Relaxed structures from a DFT study of Ge on Ga's site next to a vacancy of Ga in Ga2O3 (C2/m); on the Ga site with 4 O at a mean 1.84 Å and the Ga site with 4 O at a mean 1.84 Å

They can include metastable forms, forms that only their symmetry keeps from distorting, and reference structures, such as a clean host or a free molecule. Many lattices were held, and may come from another functional. Learned potentials proposed many of the starting structures, and made any amorphous part.

A supercell with the defect (66 Ga, 1 Ge and 102 O atoms, net moment 2 μB), relaxed in HSE06:
169
Lattice="-3.3507 -4.5598 -11.2842 -1.3888 -12.1593 5.641 -10.8679 6.0797 -5.6454" pbc="T T T"
Ga -13.525 -1.358 -15.294
O -13.091 -4.573 -13.499
O -13.108 -1.497 -13.506
O -12.996 1.511 -13.42
Ga -10.171 -0.005 -12.953
Ga -10.156 -3.051 -12.946
O -9.161 -4.562 -12.659
O -9.182 -1.521 -12.66
Ga -13.406 -3.05 -12.365
Ga -13.43 -6.102 -12.332
Ga -13.429 -0.046 -12.282
O -11.519 -6.083 -11.666
O -11.524 -3.035 -11.668
O -11.527 0.017 -11.663
O -5.269 -4.56 -11.488
O -13.557 -7.619 -10.931
O -7.446 -6.063 -10.924
O -13.577 -4.579 -10.932
O -7.446 -3.058 -10.927
O -13.572 -1.525 -10.915
Ga -11.691 -7.603 -10.253
Ga -11.695 -4.564 -10.257
Ga -11.753 -10.641 -10.231
Ga -5.607 -6.06 -10.165
Ga -5.608 -3.064 -10.168
Ga -11.677 -1.52 -10.235
Ga -11.683 1.529 -10.206
O -3.667 -5.934 -10.009
O -9.777 -7.601 -9.917
O -9.786 -4.557 -9.92
O -9.767 -1.516 -9.927
O -9.767 1.522 -9.93
Ga -8.794 -9.127 -9.627
Ga -8.797 -6.075 -9.634
Ga -8.791 -3.045 -9.631
Ga -8.776 0.004 -9.627
O -12.034 -12.157 -9.083
O -12.037 -9.123 -9.089
O -5.889 -7.595 -9.057
O -12.019 -6.081 -9.093
O -12.022 -3.038 -9.091
O -5.897 -1.529 -9.06
O -12.013 0.007 -9.078
O -11.979 3.082 -9.071
O -6.026 -4.561 -8.998
O -8.327 -12.159 -7.857
O -8.331 -9.125 -7.851
O -8.349 -6.08 -7.857
O -8.354 -3.023 -7.851
O -8.349 0.024 -7.846
Ga -5.418 -10.703 -7.299
Ga -11.553 -9.124 -7.325
Ga -5.423 -7.628 -7.289
Ga -11.548 -6.073 -7.33
Ga -5.447 -4.571 -7.282
Ga -11.557 -3.012 -7.32
Ga -5.438 -1.52 -7.289
Ga -11.558 0.07 -7.299
Ga -11.567 3.208 -7.279
O -4.468 -12.25 -7.021
O -10.575 -10.643 -7.018
O -4.451 -9.155 -7.001
O -10.579 -7.603 -7.013
O -4.443 -6.084 -7.023
O -10.583 -4.543 -7.011
O -4.448 -3.053 -7.021
O -10.591 -1.48 -7.024
O -10.601 1.616 -7.029
O -10.55 4.707 -6.921
Ga -8.652 -13.679 -6.693
Ga -8.656 -10.647 -6.691
Ga -8.657 -7.603 -6.7
Ga -8.663 -4.554 -6.701
Ga -8.68 -1.501 -6.692
Ga -8.697 1.549 -6.68
Ga -2.57 -3.013 -6.639
O -6.787 -13.697 -6.004
O -6.763 -10.659 -6.005
O -12.909 -9.136 -6.028
O -6.769 -7.608 -6.006
O -12.902 -6.094 -6.049
O -6.784 -4.557 -5.989
O -6.786 -1.515 -6.007
O -6.784 1.526 -6.011
O -8.823 -12.166 -5.278
O -8.821 -9.124 -5.282
O -8.823 -6.082 -5.3
O -8.838 -3.032 -5.283
O -2.698 -1.504 -5.261
O -8.844 0.019 -5.284
O -8.82 3.058 -5.284
O -2.706 -4.546 -5.24
Ga -6.91 -12.189 -4.609
Ga -6.927 -9.139 -4.597
Ga -13.037 -7.626 -4.65
Ga -6.944 -6.086 -4.588
Ga -6.95 -3.037 -4.589
Ga -6.951 0.008 -4.597
Ga -6.955 3.04 -4.596
O -5.057 -15.347 -4.367
O -5.006 -12.256 -4.26
O -5.016 -9.16 -4.265
O -11.159 -7.587 -4.268
O -5.024 -6.097 -4.278
O -11.164 -4.556 -4.266
O -5.028 -3.037 -4.275
O -11.156 -1.484 -4.288
O -5.032 0.003 -4.271
O -11.139 1.611 -4.268
Ga -4.04 -13.848 -4.009
Ga -4.049 -10.71 -3.99
Ga -10.169 -9.119 -3.999
Ga -4.05 -7.628 -3.969
Ga -10.16 -6.069 -4.007
Ga -4.059 -4.567 -3.959
Ga -10.185 -3.012 -4
Ga -4.054 -1.516 -3.963
Ga -10.189 0.063 -3.99
O -7.258 -10.664 -3.443
O -7.254 -7.616 -3.438
O -7.259 -4.559 -3.432
O -7.277 -1.515 -3.438
O -7.28 1.519 -3.432
O -9.581 -6.078 -2.29
O -3.628 -13.722 -2.218
O -3.594 -10.647 -2.211
O -9.71 -9.11 -2.229
O -3.585 -7.602 -2.198
O -3.588 -4.559 -2.196
O -9.718 -3.044 -2.232
O -3.569 -1.516 -2.2
O -3.573 1.517 -2.206
Ga -6.831 -10.643 -1.662
Ga -6.816 -7.595 -1.658
Ga -6.81 -4.564 -1.654
Ga -6.813 -1.513 -1.662
O -5.84 -12.162 -1.359
O -5.84 -9.124 -1.362
O -5.821 -6.083 -1.369
O -5.83 -3.038 -1.371
O -11.94 -4.705 -1.28
Ga -3.924 -12.168 -1.083
Ga -3.93 -9.12 -1.054
Ga -9.999 -7.576 -1.12
Ga -10 -4.579 -1.123
Ga -3.854 0.002 -1.058
Ga -3.912 -6.076 -1.032
Ga -3.916 -3.037 -1.036
O -2.034 -9.115 -0.374
O -8.161 -7.581 -0.362
O -2.03 -6.061 -0.357
O -8.16 -4.577 -0.365
O -2.05 -3.021 -0.357
Ge 0 0 0
O -10.338 -6.079 0.199
O -4.08 -10.656 0.374
O -4.083 -7.604 0.379
O -4.088 -4.556 0.377
Ga -2.178 -10.594 0.992
Ga -2.177 -4.538 1.043
Ga -2.201 -7.589 1.076
O -6.425 -9.119 1.371
O -6.446 -6.078 1.371
Ga -5.436 -10.635 1.664
Ga -5.451 -7.589 1.657
O -2.61 -12.151 2.132
O -2.499 -9.143 2.217
O -2.516 -6.067 2.21
Ga -2.082 -9.281 4.005
